Relaxed surfaces of Hg3I16Sn6Cl8Al2 (P-1)

Miller indices refer to the conventional cell with roughly a = 7.6 Å, b = 7.7 Å, c = 25.0 Å, alpha = 87.9°, beta = 94.3°, gamma = 119.7°. A slab's termination, or an adsorbate's site, needn't be the most stable one. Unless it was free, the lattice is the bulk crystal's, which may come from another functional.

A (001) slab (2 Al, 8 Cl, 3 Hg, 16 I and 6 Sn atoms), relaxed in r2SCAN+rVV10:
35
Lattice="7.6019 0 0 -3.8013 6.6987 0 0 0 36.4615" pbc="T T F"
Cl 1.823 0.423 6.829
Cl 4.919 2.196 6.81
Cl 1.84 3.998 6.828
Al 2.861 2.206 7.248
I -0.967 4.43 9.332
I 2.835 6.677 9.335
Cl 2.861 2.207 9.601
Sn 0.205 2.204 11.176
Sn 4.121 4.518 11.172
Sn 0.32 6.59 11.171
I 5.42 2.203 13.067
I 1.492 4.515 13.078
I -2.307 6.595 13.079
I -0.009 2.201 16.375
I 3.767 4.426 16.367
I -0.031 6.676 16.382
Hg 1.876 2.212 18.249
Hg -1.921 4.423 18.213
Hg 1.878 6.667 18.231
I 3.789 2.209 20.095
I -0.036 4.434 20.086
I 3.786 6.657 20.079
I 2.262 0.04 23.383
I 6.065 2.119 23.384
I 2.136 4.432 23.394
Sn 7.237 0.045 25.291
Sn 3.435 2.117 25.289
Sn -0.251 4.431 25.286
Cl 4.695 4.428 26.86
I 0.921 2.205 27.129
I 0.92 6.657 27.126
Al 4.696 4.429 29.214
Cl 5.717 2.637 29.633
Cl -1.869 6.211 29.632
Cl 2.637 4.439 29.651

A (01-1) slab (4 Al, 16 Cl, 6 Hg, 32 I and 12 Sn atoms), relaxed in r2SCAN+rVV10 with the first 24 atoms held:
70
Lattice="7.6019 0 0 -1.8776 25.6294 0 0 0 26.8039" pbc="T T F"
I 3.381 4.807 11.408
Al 4.771 14.175 11.699
Cl 2.728 13.704 11.798
Sn 6.014 6.624 11.861
I 3.852 23.27 11.859
Cl 4.767 16.429 12.316
Hg 1.905 24.996 12.317
I 0.926 8.319 12.413
Sn -0.165 17.867 12.694
I 1.914 1.177 12.795
Cl 5.985 13.341 13.195
I 2.216 19.664 13.196
I -0.293 4.223 13.608
Cl 3.54 10.546 13.609
I 0.009 22.71 14.009
Sn 2.088 6.02 14.11
I 0.997 15.568 14.391
Cl 4.758 7.458 14.488
Hg 5.742 24.52 14.487
I 5.673 0.617 14.945
Sn 3.511 17.263 14.943
Cl 6.797 10.183 15.006
Al 4.754 9.712 15.105
I 6.144 19.08 15.396
I 3.567 6.441 7.063
I 3.893 24.67 7.335
Cl 5.999 11.193 7.522
Sn 5.901 8.259 7.744
Cl 1.48 12.939 7.742
I 4.702 17.398 7.7
Hg 3.816 0.631 8.102
Cl 1.207 9.425 8.067
I 1.842 2.37 8.225
Sn -0.283 18.911 8.294
Al 0.301 11.425 8.581
I 2.311 20.774 8.8
I 7.121 5.663 9.123
I 0.066 23.907 9.566
Sn 2.26 7.206 9.725
Cl 5.557 14.217 9.743
I 0.869 16.669 9.832
Hg 0 0.053 9.964
Sn 3.502 18.491 10.168
I 4.738 9.106 10.331
I 5.694 1.808 10.577
Cl 0.09 11.407 10.67
I -1.421 20.225 10.682
I 3.344 3.662 16.122
Cl 1.833 12.48 16.134
I 3.831 22.079 16.227
I 4.787 14.781 16.473
Sn 6.023 5.396 16.636
Hg 1.923 23.834 16.84
I 1.054 7.218 16.972
Cl 3.968 9.67 17.061
Sn -0.337 16.681 17.078
I -0.021 25.61 17.238
I 2.404 18.224 17.681
I 7.214 3.113 18.004
Al 1.622 12.462 18.223
Sn 2.206 4.976 18.51
I 0.081 21.517 18.579
Cl 0.716 14.462 18.737
Hg 5.709 23.256 18.702
I 4.823 6.489 19.104
Cl 0.443 10.948 19.062
Sn 3.624 15.628 19.06
Cl 3.525 12.694 19.282
I 3.754 24.847 19.469
I 5.958 17.446 19.741

A (010) slab (4 Al, 16 Cl, 6 Hg, 32 I and 12 Sn atoms), relaxed in r2SCAN+rVV10 with the first 27 atoms held:
70
Lattice="7.6019 0 0 1.923 24.7472 0 0 0 29.5637" pbc="T T F"
Cl 2.996 11.102 13.263
Sn 3.502 17.928 13.409
I 6.132 19.794 13.425
I 5.714 1.831 13.482
I 3.507 4.984 13.471
Sn 5.889 6.85 13.486
Cl 0.956 8.336 13.474
Al 0.953 10.673 13.481
I 8.604 16.073 13.497
I 3.851 22.92 13.503
Hg 9.506 24.706 13.494
Cl 5.602 13.704 13.839
Cl 7.723 11.069 15.368
Hg 3.818 0.067 15.713
I 1.871 1.853 15.704
I 4.72 8.7 15.711
Al 4.77 14.1 15.726
Cl 4.767 16.437 15.733
Sn 7.436 17.923 15.721
I 2.216 19.789 15.736
I 7.611 22.942 15.725
I 7.192 4.979 15.782
Sn 2.22 6.845 15.799
Cl 2.727 13.671 15.945
Cl 5.985 13.686 17.388
I 3.38 4.981 17.894
Sn 6.013 6.853 17.856
Cl 8.571 13.484 6.85
Cl 3.944 15.269 7.509
Al 2.198 14.21 8.38
I 6.117 19.367 8.807
I 3.353 5.108 8.854
Sn 3.59 17.649 8.931
Sn 5.998 6.963 8.954
I 0.915 8.732 8.993
Cl 8.773 15.94 9.357
Cl 2.835 12.868 9.856
I 7.042 5.036 10.947
Sn 2.175 6.842 10.873
I 4.773 8.666 11.023
I 1.817 1.73 11.103
I 4.702 16.046 11.141
I 7.668 23.037 11.06
Sn 7.281 17.966 11.232
I 2.339 19.698 11.183
Hg 3.787 0.016 11.355
Cl 7.344 11.216 11.848
Hg 0.013 0.021 18.01
I 5.684 1.834 18.043
I 1.031 8.674 18.086
I 3.895 22.993 18.061
I 6.267 19.761 18.209
I 8.55 16.153 18.25
Sn 3.554 17.943 18.338
Cl 2.832 11.794 19.576
Cl 4.527 8.72 19.898
Sn 2.096 6.933 20.245
I 1.892 1.967 20.312
I 7.139 5.347 20.33
I 4.822 16.126 20.286
Sn 7.324 17.913 20.267
I 2.404 19.743 20.328
I 7.65 22.989 20.399
Hg 3.804 0.102 20.499
Al 3.465 10.361 20.968
Cl 1.713 9.234 21.751
Hg 7.603 0.155 22.371
Cl 4.649 11 22.571
I 5.634 1.874 22.681
I 3.892 23.189 22.737

A (-112) slab (4 Al, 16 Cl, 6 Hg, 32 I and 12 Sn atoms), relaxed in r2SCAN+rVV10 with the first 29 atoms held:
70
Lattice="7.7017 0 0 -1.1759 27.3169 0 0 0 28.5372" pbc="T T F"
I 7.242 7.466 11.912
Sn 1.914 17.758 11.981
Hg 6.589 25.49 12.255
Sn 4.722 5.894 12.748
I -0.588 16.054 12.703
I 1.03 0.507 13.03
I 0.69 20.321 13.046
Cl 6.34 10.766 13.13
I 2.084 4.196 13.54
Cl 4.137 13.751 13.456
I 1.745 24.011 13.556
Sn 5.754 18.623 13.837
I 3.362 8.464 13.883
Hg 2.711 26.344 14.331
Sn 0.86 6.76 14.605
I 3.234 17.051 14.674
I 4.818 1.41 15.007
Al 7.158 11.176 15.019
Cl 1.501 11.653 15.057
I 4.397 21.276 15.088
I 5.913 5.077 15.407
I 5.594 24.959 15.541
Sn 2.004 19.595 15.9
Cl 7.165 9.055 16.001
Cl 0.599 15.084 16.224
Hg 0 0 16.288
Cl 5.927 12.233 16.351
Cl -0.639 18.261 16.574
Sn 4.521 7.721 16.676
Cl 3.896 6.623 6.742
Cl 0.603 6.22 8.167
Al 2.759 5.871 8.312
Cl 2.917 3.767 8.711
I 0.596 18.128 9.169
I 1.927 22.202 9.392
Sn 5.938 16.478 10.007
Cl 3.217 6.864 10.23
Cl 5.862 13.535 10.324
Hg 2.936 24.385 10.407
Cl 3.019 15.336 10.59
Sn 0.675 4.883 10.733
Cl 2.803 11.802 10.782
I 4.661 19.209 11.046
I 3.683 26.873 10.955
I 5.891 3.379 11.324
Al 3.944 13.451 11.381
I 5.803 23.148 11.352
I 0.912 2.39 16.994
I 2.151 6.036 17.423
I 0.625 22.252 17.356
Cl 5.022 15.689 17.635
Al -0.625 16.165 17.557
I 1.707 25.92 17.633
Hg 3.815 1.034 18.128
I 3.289 10.365 18.148
Sn 5.654 20.636 18.25
Sn 0.685 8.752 19.02
I 2.983 19.019 18.979
I 4.444 23.121 19.147
I 4.69 3.288 19.163
Cl 0.24 16.451 19.461
I 5.573 26.819 19.63
I 5.642 7.131 19.772
I 7.104 11.235 19.975
Sn 1.78 21.524 19.976
Hg 7.509 1.986 20.162
Sn 4.543 9.691 20.727
I -0.769 20.034 20.857
I 0.825 4.193 21.109
I 1.893 8.016 21.568

A (-111) slab (4 Al, 16 Cl, 6 Hg, 32 I and 12 Sn atoms), relaxed in r2SCAN+rVV10 with the first 31 atoms held:
70
Lattice="7.7017 0 0 2.7746 25.2383 0 0 0 29.0442" pbc="T T F"
I 1.03 1.265 11.864
Cl 4.55 13.37 11.943
I 8.347 19.655 12.309
I 7.242 8.291 12.429
Sn 5.955 17.83 12.699
Hg 6.662 24.758 12.776
Sn 4.722 6.566 12.869
Cl 3.311 16.374 13.038
I 2.084 4.728 13.235
Cl 8.975 13.626 13.339
Al 3.318 14.081 13.489
I 9.545 23.125 13.623
I 4.818 1.674 13.998
Cl 6.34 11.208 14.396
I 3.362 8.793 14.581
I 4.564 20.097 14.559
Hg 0 0 14.908
Sn 0.86 6.966 14.878
Sn 9.616 18.273 14.939
I 7.114 16.446 15.236
I 5.913 5.141 15.258
Cl 4.137 14.03 15.421
I 5.659 23.565 15.819
I 0.931 2.113 16.194
Al 7.158 11.158 16.328
Cl 1.501 11.612 16.478
I 8.392 20.51 16.582
Cl 7.165 8.865 16.779
Sn 5.754 18.673 16.948
Hg 3.814 0.48 17.041
Sn 4.521 7.409 17.118
I 5.818 22.119 6.896
Cl 3.125 9.902 7.57
I 8.577 18.77 7.937
Sn 5.895 16.946 8.286
Hg 6.921 23.819 8.534
I 3.378 15.22 8.594
Cl 7.957 8.194 8.702
I 9.703 22.292 9.242
Al 1.971 9.498 9.267
I 4.911 0.845 9.695
I 4.785 19.153 9.906
Sn 2.069 17.351 10.179
Cl 1.283 11.118 10.404
Sn 0.715 6.226 10.599
Cl 3.08 8.098 10.596
I 7.136 15.618 10.608
I 5.877 4.62 10.745
Hg 2.832 24.342 10.675
I 5.725 22.647 11.465
I 2.154 5.582 17.433
I 3.137 16.935 17.533
Cl 5.943 11.982 17.835
I 9.504 23.929 18.068
I 4.671 2.466 18.531
I 3.33 9.642 19.147
I 4.62 20.625 19.059
Hg 7.507 0.976 19.172
Cl 7.333 17.243 19.291
Sn 9.743 19.072 19.273
Sn 8.424 7.86 19.62
Cl 9.052 14.184 19.625
I 5.68 6.103 19.953
I 0.827 2.904 20.601
Al 8.389 15.865 20.686
I 7.129 10.061 21.1
Cl 2.421 17.149 21.237
Sn 4.592 8.375 21.492
I 1.928 6.543 21.916
Cl 7.194 15.551 22.374

A (10-2) slab (4 Al, 16 Cl, 6 Hg, 32 I and 12 Sn atoms), relaxed in r2SCAN+rVV10 with the first 40 atoms held:
70
Lattice="7.7021 0 0 1.1197 27.3034 0 0 0 30.1847" pbc="T T F"
Sn 5.79 19.547 11.641
I 0.519 9.396 11.696
Hg 0 0 12.096
I 8.303 17.907 12.496
Sn 3.032 7.757 12.551
I 6.742 2.35 12.831
I 7.141 22.202 12.903
Cl 1.794 12.719 13.133
I 5.665 6.062 13.35
I 5.944 25.857 13.344
I 4.404 10.262 13.717
Sn 1.827 20.505 13.693
Cl 3.628 15.891 13.833
Hg 3.87 0.889 14.127
Sn 6.913 8.616 14.412
Cl 4.464 19.178 14.369
Cl 6.246 13.304 14.472
I 2.955 3.275 14.814
Al 0.596 13.036 14.827
I 3.198 23.152 14.96
I 1.872 6.944 15.225
Al 4.474 17.061 15.358
I 2.115 26.822 15.371
Cl 6.526 16.792 15.713
Cl 0.606 10.919 15.816
Sn 5.86 21.481 15.773
Hg 0.081 1.904 16.058
Cl 1.442 14.206 16.352
Sn 3.243 9.591 16.492
I 8.368 19.834 16.468
I 6.828 4.24 16.841
I 7.107 24.035 16.835
Cl 3.276 17.377 17.052
I 5.631 7.895 17.282
I 4.911 0.443 17.354
Sn 2.038 22.34 17.634
I 4.469 12.19 17.688
Hg 3.95 2.793 18.089
Sn 6.982 10.55 18.543
I 4.551 20.7 18.489
Cl 4.603 9.509 6.544
Cl 7.513 8.269 8.105
Al 5.753 9.623 8.284
Cl 6.4 11.504 8.947
I 7.006 20.343 9.087
I 5.816 24.11 9.255
Sn 1.893 18.541 9.83
Cl 4.658 8.639 9.951
Hg 4.794 26.322 10.183
Sn 7.062 6.892 10.448
I 4.503 17.115 10.376
I 2.888 1.488 10.745
I 3.045 21.114 10.722
I 1.874 5.348 10.957
I 1.958 25.002 11.152
I 3.112 5.094 19.033
I 3.196 24.748 19.227
I 1.062 1.305 19.44
I 2.025 8.982 19.462
Sn 5.71 23.204 19.736
I 0.567 12.981 19.809
Hg 0.276 3.775 20.002
Cl 8.114 21.458 20.234
Sn 3.177 11.556 20.355
I 6.956 5.986 20.93
I 5.766 9.753 21.098
Cl 6.372 18.592 21.238
Al 7.019 20.473 21.9
Cl 5.26 21.827 22.079
Cl 8.169 20.588 23.641

A (10-1) slab (4 Al, 16 Cl, 6 Hg, 32 I and 12 Sn atoms), relaxed in r2SCAN+rVV10 with the first 34 atoms held:
70
Lattice="7.7021 0 0 -2.8305 25.2321 0 0 0 30.1409" pbc="T T F"
Sn 5.579 18.249 11.765
Cl 0.514 16.799 12.106
I 1.681 5.147 12.256
Al 0.523 14.508 12.564
I 1.994 23.53 12.697
Cl 2.576 14.163 12.845
Cl 5.194 11.499 12.852
I 6.742 2.108 13.1
I -0.752 20.519 13.624
I 0.519 9.223 13.671
Hg 3.87 0.381 14.012
Sn 1.909 18.703 14.017
Sn 3.032 7.427 14.112
Cl -0.674 14.413 14.285
I 4.418 16.938 14.301
I 5.665 5.59 14.486
I -1.835 23.987 14.895
I 2.955 2.535 15.246
I 3.157 20.932 15.655
I 4.404 9.584 15.84
Cl 1.794 12.109 15.856
Sn -1.912 19.095 16.029
Hg 0.081 0.909 16.129
Sn -0.79 7.819 16.124
I 1.872 6.003 16.516
I 0.601 17.299 16.47
I 2.08 24.414 17.041
Cl 6.246 12.359 17.296
Cl 3.628 15.024 17.289
I 6.828 2.992 17.444
Al 0.596 12.014 17.577
I -0.561 21.375 17.885
Cl 0.606 9.723 18.035
Sn 3.243 8.273 18.376
I 3.071 19.168 7.069
Sn 5.656 17.249 7.407
I 0.58 15.648 7.531
I 1.864 22.783 8.29
I -0.87 19.5 8.914
Sn 1.813 17.712 9.253
Cl 3.975 11.298 9.515
Hg 0.836 24.694 9.735
I 4.481 15.934 9.784
Cl -0.709 9.634 10.315
I -1.983 23.185 10.419
Cl -0.283 13.649 10.818
I 2.888 1.727 10.87
Al 5.081 10.399 11.052
I 3.163 20.036 11.432
Cl 4.147 8.421 11.572
Sn -0.621 7.066 11.952
Hg -2.818 25.152 11.959
Hg 3.937 1.37 18.181
Sn 1.741 19.457 18.189
Cl 4.675 18.101 18.569
I 5.659 6.486 18.709
Al 3.741 16.123 19.089
Cl 1.403 12.873 19.323
I -1.768 24.795 19.271
I 3.102 3.337 19.722
Cl 1.828 16.888 19.826
Hg 0.283 1.828 20.406
I 4.34 10.588 20.357
Cl 4.847 15.224 20.626
Sn -0.693 8.81 20.888
I 1.989 7.023 21.227
I 6.958 3.739 21.851
I 0.54 10.874 22.61
Sn 3.166 9.273 22.734
I 5.751 7.355 23.072

A (001) slab (4 Al, 16 Cl, 6 Hg, 32 I and 12 Sn atoms), relaxed in r2SCAN+rVV10 with the first 38 atoms held:
70
Lattice="7.6019 0 0 -3.8013 6.6987 0 0 0 61.2086" pbc="T T F"
Hg -1.905 4.427 18.178
Hg 1.878 6.667 18.231
Hg 1.86 2.208 18.283
I 3.807 2.214 20.069
I -0.036 4.437 20.051
I 3.794 6.65 20.05
I 2.298 0.021 23.195
I 6.088 2.132 23.195
I 2.171 4.444 23.203
Sn 7.267 0.056 25.067
Sn 3.458 2.114 25.061
Sn -0.211 4.426 25.069
Cl 4.722 4.436 26.556
I 0.952 6.663 26.848
I 0.958 2.199 26.917
Al 4.725 4.426 28.893
Cl 5.557 2.538 29.286
Cl 2.682 4.644 29.322
Cl -1.662 6.088 29.309
Cl 7.295 0.515 31.9
Cl 2.951 1.959 31.887
Cl 0.077 4.065 31.923
Al 0.908 2.177 32.316
I 4.676 4.404 34.292
I 0.88 6.638 34.361
Cl 0.912 2.167 34.653
Sn 5.844 2.177 36.14
Sn 2.176 4.489 36.147
Sn -1.634 6.547 36.142
I 3.463 2.159 38.005
I -0.454 4.471 38.013
I 3.335 6.582 38.014
I 1.827 4.389 41.139
I 5.669 2.166 41.158
I -1.962 6.651 41.158
Hg 3.774 4.395 42.925
Hg -0.063 2.176 43.03
Hg -0.045 6.635 42.978
Cl 1.829 0.423 6.827
Cl 4.924 2.196 6.808
Cl 1.844 3.998 6.826
Al 2.866 2.206 7.246
I -0.963 4.43 9.33
I 2.84 6.676 9.332
Cl 2.866 2.207 9.599
Sn 0.211 2.204 11.171
Sn 4.126 4.517 11.17
Sn 0.324 6.591 11.167
I 5.427 2.203 13.064
I 1.495 4.516 13.072
I -2.302 6.595 13.074
I 0.006 2.197 16.373
I 3.766 4.425 16.353
I -0.024 6.681 16.374
I -1.975 4.405 44.835
I 1.856 6.621 44.835
I 1.868 2.178 44.856
I 0.333 0.008 48.134
I 4.139 2.087 48.136
I 0.207 4.4 48.145
Sn 5.31 0.012 50.042
Sn 1.508 2.085 50.039
Sn -2.179 4.399 50.037
Cl 2.767 4.396 51.61
I -1.005 2.173 51.879
I -1.008 6.626 51.877
Al 2.768 4.397 53.963
Cl 3.789 2.605 54.382
Cl 0.71 4.407 54.4
Cl 3.805 6.18 54.381
